Relaxed structures: Lu3BiO3

In Lu3BiO3, one Bi atom in 4 was replaced by Sn, Sb or Te. All runs used one cell of 28 atoms, in which the atoms and the lattice relaxed.

Lu3BiO3 (C2/m), relaxed in PBEsol:
{"group": "C2/m", "cell": {"a": 12.746, "b": 3.78, "c": 11.43, "beta": 118.28}, "sites": [["Bi", "4i", 0.1173, 0.5, 0.6783], ["Lu", "4i", 0.1218, 0, 0.4395], ["Lu", "4i", 0.1297, 0, 0.9036], ["Lu", "4i", 0.1536, 0.5, 0.2037], ["O", "4i", 0.062, 0, 0.1897], ["O", "4i", 0.162, 0.5, 0.0134], ["O", "4i", 0.1895, 0.5, 0.4072]]}

Lu3BiO3 (C2/m), relaxed in HISS+SOC:
{"group": "C2/m", "cell": {"a": 12.83, "b": 3.794, "c": 11.523, "beta": 118.31}, "sites": [["Bi", "4i", 0.1176, 0.5, 0.6805], ["Lu", "4i", 0.122, 0, 0.4408], ["Lu", "4i", 0.129, 0, 0.9031], ["Lu", "4i", 0.1555, 0.5, 0.205], ["O", "4i", 0.062, 0, 0.1881], ["O", "4i", 0.1632, 0.5, 0.0148], ["O", "4i", 0.1894, 0.5, 0.4074]]}

Lu3BiO3 (C2/m), relaxed in HSE06:
{"group": "C2/m", "cell": {"a": 12.863, "b": 3.808, "c": 11.55, "beta": 118.25}, "sites": [["Bi", "4i", 0.117, 0.5, 0.6798], ["Lu", "4i", 0.1224, 0, 0.4416], ["Lu", "4i", 0.1291, 0, 0.9038], ["Lu", "4i", 0.1551, 0.5, 0.2049], ["O", "4i", 0.0618, 0, 0.1867], ["O", "4i", 0.1633, 0.5, 0.0149], ["O", "4i", 0.1891, 0.5, 0.4073]]}

Sn substituting for Bi in Lu3BiO3 (C2/m), 1 in 4, relaxed in r2SCAN:
28
Lattice="-6.4824 1.844 -0.0223 0.0003 7.3771 0.0008 -1.0172 -1.8453 -10.3523" pbc="T T T"
O -5.434 1.853 -10.171
O -5.439 5.521 -10.178
Lu -3.189 5.56 -9.375
Lu -3.175 1.814 -9.347
O -1.197 5.527 -8.576
O -1.215 1.847 -8.432
Lu -6.569 1.81 -8.254
Lu -6.567 5.563 -8.249
Bi -4.26 3.694 -7.057
Sn -4.255 -0.009 -7.044
O -0.769 -0.019 -6.16
O -0.818 3.708 -6.167
Lu -1.853 1.821 -5.815
Lu -1.894 5.557 -5.731
Lu -5.635 1.815 -4.704
Lu -5.662 5.562 -4.72
O -6.723 3.685 -4.249
O -6.744 7.38 -4.199
Bi -3.255 3.685 -3.333
Bi -3.243 7.381 -3.311
Lu -0.879 1.845 -2.133
Lu -0.889 5.532 -2.081
O -6.29 1.845 -1.811
O -6.292 5.531 -1.801
Lu -4.308 1.847 -0.954
Lu -4.292 5.529 -0.968
O -2.066 1.854 -0.226
O -2.077 5.521 -0.19

Sn substituting for Bi in Lu3BiO3 (C2/m), 1 in 4, relaxed in PBEsol:
28
Lattice="-6.4499 1.8415 -0.008 -0.0006 7.364 0.0003 -0.9892 -1.8412 -10.2178" pbc="T T T"
O -5.403 1.85 -10.055
O -5.407 5.514 -10.059
Lu -3.161 1.813 -9.2
Lu -3.179 5.551 -9.224
O -1.217 5.517 -8.355
O -1.207 1.846 -8.296
Lu -6.526 1.813 -8.138
Lu -6.523 5.551 -8.129
Sn -4.241 -0.007 -6.923
Bi -4.244 3.689 -6.933
O -0.741 -0.005 -6.078
O -0.788 3.688 -6.079
Lu -1.829 1.819 -5.755
Lu -1.847 5.546 -5.728
Lu -5.611 1.815 -4.583
Lu -5.639 5.551 -4.586
O -6.69 3.676 -4.174
O -6.721 7.371 -4.138
Bi -3.207 3.68 -3.309
Bi -3.198 7.366 -3.294
Lu -0.86 1.841 -2.095
Lu -0.873 5.523 -2.051
O -6.22 5.524 -1.856
O -6.224 1.841 -1.836
Lu -4.259 1.844 -0.956
Lu -4.248 5.521 -0.967
O -2.039 1.85 -0.195
O -2.056 5.514 -0.165

Sn substituting for Bi in Lu3BiO3 (C2/m), 1 in 4, relaxed in HSE06:
28
Lattice="-6.5027 1.8473 -0.0211 0.0016 7.3948 -0.0001 -1.0182 -1.8487 -10.396" pbc="T T T"
O -5.441 1.859 -10.205
O -5.448 5.533 -10.217
Lu -3.185 1.82 -9.389
Lu -3.192 5.572 -9.427
O -1.188 5.541 -8.647
O -1.215 1.853 -8.478
Lu -6.594 1.814 -8.285
Lu -6.59 5.577 -8.283
Sn -4.261 -0.012 -7.073
Bi -4.264 3.707 -7.076
O -0.768 -0.021 -6.183
O -0.816 3.722 -6.192
Lu -1.851 1.828 -5.828
Lu -1.896 5.571 -5.728
Lu -5.651 1.819 -4.724
Lu -5.678 5.574 -4.738
O -6.743 3.694 -4.266
O -6.758 7.397 -4.211
Bi -3.279 3.692 -3.381
Bi -3.248 7.398 -3.295
Lu -0.889 1.849 -2.147
Lu -0.893 5.546 -2.094
O -6.313 1.851 -1.814
O -6.312 5.541 -1.809
Lu -4.327 1.851 -0.954
Lu -4.308 5.54 -0.972
O -2.077 1.863 -0.23
O -2.084 5.529 -0.195

Sb substituting for Bi in Lu3BiO3 (C2/m), 1 in 4, relaxed in r2SCAN:
28
Lattice="-6.4077 1.892 0.0011 -0.0002 7.5674 0 -0.9684 -1.8919 -10.1425" pbc="T T T"
O -5.368 1.895 -9.99
O -5.358 5.673 -9.99
Lu -3.139 1.882 -9.157
Lu -3.153 5.685 -9.15
O -1.191 1.891 -8.23
O -1.2 5.676 -8.232
Lu -6.49 1.881 -8.063
Lu -6.493 5.687 -8.059
Sb -4.234 0.003 -6.976
Bi -4.2 3.781 -6.843
O -0.761 -0.002 -6.017
O -0.763 3.786 -6.011
Lu -1.808 1.884 -5.677
Lu -1.816 5.683 -5.67
Lu -5.567 1.888 -4.488
Lu -5.572 5.68 -4.49
O -6.614 3.782 -4.132
O -6.625 7.569 -4.133
Bi -3.183 7.569 -3.306
Bi -3.152 3.782 -3.2
Lu -0.867 1.896 -2.077
Lu -0.875 5.671 -2.072
O -6.184 1.889 -1.889
O -6.181 5.679 -1.887
Lu -4.233 1.894 -0.977
Lu -4.225 5.673 -0.975
O -2.001 1.884 -0.149
O -2.015 5.683 -0.14

Sb substituting for Bi in Lu3BiO3 (C2/m), 1 in 4, relaxed in PBEsol:
28
Lattice="-6.3691 1.8826 0.0009 -0.0002 7.5298 0.0002 -0.9629 -1.8827 -10.0698" pbc="T T T"
O -5.343 1.884 -9.932
O -5.33 5.645 -9.93
Lu -3.129 1.872 -9.085
Lu -3.146 5.657 -9.076
O -1.192 1.881 -8.15
O -1.206 5.648 -8.142
Lu -6.457 1.87 -8.01
Lu -6.459 5.659 -8.005
Sb -4.22 0.004 -6.913
Bi -4.18 3.761 -6.769
O -0.753 0 -5.975
O -0.756 3.765 -5.967
Lu -1.796 1.874 -5.651
Lu -1.802 5.656 -5.652
Lu -5.541 1.877 -4.439
Lu -5.546 5.653 -4.443
O -6.581 3.763 -4.101
O -6.594 7.532 -4.105
Bi -3.159 7.531 -3.309
Bi -3.121 3.764 -3.19
Lu -0.85 1.888 -2.055
Lu -0.86 5.642 -2.051
O -6.134 1.879 -1.906
O -6.13 5.651 -1.901
Lu -4.196 1.885 -0.974
Lu -4.188 5.645 -0.969
O -1.982 1.874 -0.136
O -1.999 5.655 -0.128

Sb substituting for Bi in Lu3BiO3 (C2/m), 1 in 4, relaxed in HISS+SOC:
28
Lattice="-6.4118 1.8905 0.0056 -0.0001 7.5613 -0.0002 -0.9618 -1.8901 -10.1463" pbc="T T T"
O -5.358 1.895 -9.988
O -5.353 5.667 -9.988
Lu -3.14 1.883 -9.156
Lu -3.151 5.679 -9.146
O -1.191 1.891 -8.223
O -1.196 5.672 -8.228
Lu -6.484 1.881 -8.056
Lu -6.485 5.681 -8.052
Sb -4.231 0.005 -6.977
Bi -4.197 3.778 -6.845
O -0.754 -0.002 -6.018
O -0.755 3.783 -6.012
Lu -1.802 1.884 -5.683
Lu -1.81 5.678 -5.674
Lu -5.568 1.887 -4.482
Lu -5.572 5.674 -4.483
O -6.619 3.779 -4.131
O -6.627 7.563 -4.131
Bi -3.182 7.563 -3.299
Bi -3.153 3.778 -3.199
Lu -0.874 1.893 -2.083
Lu -0.881 5.668 -2.079
O -6.185 1.888 -1.892
O -6.183 5.674 -1.892
Lu -4.23 1.891 -0.98
Lu -4.225 5.67 -0.981
O -2.008 1.882 -0.152
O -2.019 5.679 -0.144

Sb substituting for Bi in Lu3BiO3 (C2/m), 1 in 4, relaxed in HSE06:
28
Lattice="-6.4306 1.8954 0.0006 -0.0003 7.5807 -0.0001 -0.9726 -1.895 -10.1873" pbc="T T T"
O -5.383 1.9 -10.03
O -5.373 5.681 -10.029
Lu -3.151 1.886 -9.201
Lu -3.164 5.694 -9.191
O -1.195 1.895 -8.273
O -1.201 5.686 -8.279
Lu -6.513 1.885 -8.096
Lu -6.514 5.697 -8.091
Sb -4.248 0.005 -7.01
Bi -4.209 3.786 -6.863
O -0.763 -0.003 -6.045
O -0.764 3.793 -6.038
Lu -1.812 1.888 -5.698
Lu -1.821 5.693 -5.688
Lu -5.589 1.892 -4.514
Lu -5.594 5.69 -4.516
O -6.65 7.583 -4.151
O -6.639 3.789 -4.15
Bi -3.202 7.583 -3.334
Bi -3.165 3.787 -3.21
Lu -0.873 1.899 -2.09
Lu -0.881 5.682 -2.086
O -6.21 1.892 -1.887
O -6.208 5.689 -1.886
Lu -4.248 1.897 -0.979
Lu -4.24 5.684 -0.98
O -2.013 1.886 -0.155
O -2.027 5.694 -0.147

Te substituting for Bi in Lu3BiO3 (C2/m), 1 in 4, relaxed in r2SCAN:
28
Lattice="-6.3398 1.9042 -0.0353 -0.0001 7.6165 0.0003 -1.0157 -1.9046 -10.1951" pbc="T T T"
O -5.367 1.893 -10.064
O -5.361 5.722 -10.058
Lu -3.17 1.926 -9.276
Lu -3.155 5.691 -9.245
O -1.24 1.893 -8.302
O -1.224 5.722 -8.257
Lu -6.494 1.928 -8.141
Lu -6.51 5.687 -8.146
Te -4.211 0.003 -7.023
Bi -4.199 3.803 -6.953
O -0.8 0.001 -6.042
O -0.759 3.808 -6.038
Lu -1.825 1.915 -5.651
Lu -1.815 5.7 -5.673
Lu -5.526 1.923 -4.511
Lu -5.51 5.694 -4.513
O -6.564 3.812 -4.174
O -6.535 7.614 -4.209
Bi -3.144 3.81 -3.254
Bi -3.164 7.614 -3.299
Lu -0.88 1.905 -2.078
Lu -0.872 5.711 -2.115
O -6.137 1.905 -1.955
O -6.14 5.713 -1.932
Lu -4.202 1.9 -1.01
Lu -4.208 5.717 -1
O -1.973 5.725 -0.165
O -1.994 1.892 -0.137

Te substituting for Bi in Lu3BiO3 (C2/m), 1 in 4, relaxed in PBEsol:
28
Lattice="-6.3084 1.8983 -0.0264 -0.0001 7.5931 0.0002 -0.9969 -1.8985 -10.0838" pbc="T T T"
O -5.333 1.886 -9.963
O -5.324 5.706 -9.955
Lu -3.156 1.919 -9.16
Lu -3.143 5.674 -9.128
O -1.245 1.887 -8.154
Lu -6.463 1.92 -8.053
Lu -6.481 5.672 -8.059
O -1.225 5.705 -8.122
Te -4.195 0.004 -6.925
Bi -4.183 3.792 -6.847
O -0.783 -0.001 -5.975
O -0.745 3.798 -5.971
Lu -1.798 1.908 -5.621
Lu -1.793 5.684 -5.634
Lu -5.498 1.916 -4.441
Lu -5.486 5.678 -4.438
O -6.499 7.592 -4.158
O -6.529 3.799 -4.125
Bi -3.133 7.591 -3.286
Bi -3.108 3.799 -3.228
Lu -0.852 5.694 -2.083
O -6.088 1.898 -1.964
Lu -0.859 1.9 -2.046
O -6.088 5.695 -1.946
Lu -4.166 1.894 -1.005
Lu -4.172 5.699 -0.991
O -1.977 1.886 -0.118
O -1.955 5.708 -0.144

Te substituting for Bi in Lu3BiO3 (C2/m), 1 in 4, relaxed in HSE06:
28
Lattice="-6.3633 1.906 -0.038 0 7.6241 0.0001 -1.0234 -1.9061 -10.2495" pbc="T T T"
O -5.384 1.895 -10.114
O -5.381 5.729 -10.109
Lu -3.183 1.927 -9.328
Lu -3.169 5.697 -9.297
O -1.237 1.895 -8.371
O -1.224 5.728 -8.321
Lu -6.515 1.93 -8.181
Lu -6.531 5.693 -8.187
Te -4.223 0.003 -7.056
Bi -4.211 3.806 -6.994
O -0.805 0.001 -6.076
O -0.763 3.811 -6.072
Lu -1.834 1.918 -5.667
Lu -1.824 5.706 -5.692
Lu -5.549 1.925 -4.544
Lu -5.531 5.7 -4.549
O -6.59 3.817 -4.197
O -6.562 7.621 -4.232
Bi -3.164 3.815 -3.278
Bi -3.182 7.622 -3.317
Lu -0.89 1.908 -2.094
Lu -0.881 5.717 -2.13
O -6.167 1.907 -1.952
O -6.172 5.718 -1.925
Lu -4.219 1.902 -1.017
Lu -4.226 5.722 -1.006
O -1.989 5.73 -0.173
O -2.01 1.895 -0.145
